Relaxed crystal structures

LaPd2Al2 (P4/nmm), relaxed in r2SCAN:
{"group": "P4/nmm", "origin": 2, "cell": {"a": 4.424, "c": 10.077}, "sites": [["La", "2c", 0.25, 0.25, 0.2478], ["Pd", "2a", 0.75, 0.25, 0], ["Pd", "2c", 0.25, 0.25, 0.6295], ["Al", "2b", 0.75, 0.25, 0.5], ["Al", "2c", 0.25, 0.25, 0.8795]]}

KPd2Pb2 (C2/m), relaxed in r2SCAN:
{"group": "C2/m", "cell": {"a": 11.642, "b": 4.747, "c": 5.153, "beta": 110.36}, "sites": [["K", "2a", 0, 0, 0], ["Pd", "4i", 0.2539, 0, 0.8338], ["Pb", "4i", 0.3475, 0, 0.4024]]}

KPd2Pb2 (I4/mmm), relaxed in r2SCAN:
{"group": "I4/mmm", "cell": {"a": 4.948, "c": 11.05}, "sites": [["K", "2a", 0, 0, 0], ["Pd", "4d", 0, 0.5, 0.25], ["Pb", "4e", 0, 0, 0.3528]]}

Zr2Pd2Au (Cmcm), relaxed in r2SCAN:
{"group": "Cmcm", "cell": {"a": 14.987, "b": 4.981, "c": 4.907}, "sites": [["Zr", "8g", 0.1133, 0.2353, 0.25], ["Pd", "8g", 0.1982, 0.7271, 0.25], ["Au", "4c", 0, 0.7049, 0.25]]}

NdPd2Sn2 (P4/nmm), relaxed in r2SCAN:
{"group": "P4/nmm", "origin": 2, "cell": {"a": 4.552, "c": 10.717}, "sites": [["Nd", "2c", 0.25, 0.25, 0.2421], ["Pd", "2a", 0.75, 0.25, 0], ["Pd", "2c", 0.25, 0.25, 0.6304], ["Sn", "2b", 0.75, 0.25, 0.5], ["Sn", "2c", 0.25, 0.25, 0.8724]]}

Ca2Pd2Bi (Immm), relaxed in r2SCAN:
{"group": "Immm", "cell": {"a": 4.613, "b": 5.918, "c": 8.608}, "sites": [["Ca", "4i", 0, 0, 0.2981], ["Pd", "4g", 0, 0.2742, 0], ["Bi", "2b", 0, 0.5, 0.5]]}

Ca2Pd2Bi (Fdd2), relaxed in r2SCAN:
{"group": "Fdd2", "cell": {"a": 10.005, "b": 17.128, "c": 5.581}, "sites": [["Ca", "16b", 0.3307, 0.05, 0.03], ["Pd", "16b", 0.0805, 0.1227, 0.3], ["Bi", "8a", 0, 0, 0.0163]]}

Ca2Pd2Pb (Fdd2), relaxed in r2SCAN:
{"group": "Fdd2", "cell": {"a": 10.194, "b": 16.295, "c": 5.697}, "sites": [["Ca", "16b", 0.3304, 0.0483, 0.03], ["Pd", "16b", 0.0776, 0.1235, 0.3018], ["Pb", "8a", 0, 0, 0.0064]]}

Ca2Pd2Pb (Immm), relaxed in r2SCAN:
{"group": "Immm", "cell": {"a": 4.582, "b": 5.819, "c": 8.8}, "sites": [["Ca", "4i", 0, 0, 0.2976], ["Pd", "4g", 0, 0.2697, 0], ["Pb", "2b", 0, 0.5, 0.5]]}

Ca2MgPd2 (Immm), relaxed in r2SCAN:
{"group": "Immm", "cell": {"a": 4.31, "b": 5.911, "c": 8.889}, "sites": [["Ca", "4i", 0, 0, 0.3003], ["Mg", "2b", 0, 0.5, 0.5], ["Pd", "4g", 0, 0.2654, 0]]}

Ca2MgPd2 (Immm), relaxed in PBEsol:
{"group": "Immm", "cell": {"a": 4.305, "b": 5.833, "c": 8.782}, "sites": [["Ca", "4i", 0, 0, 0.2998], ["Mg", "2b", 0, 0.5, 0.5], ["Pd", "4g", 0, 0.2655, 0]]}
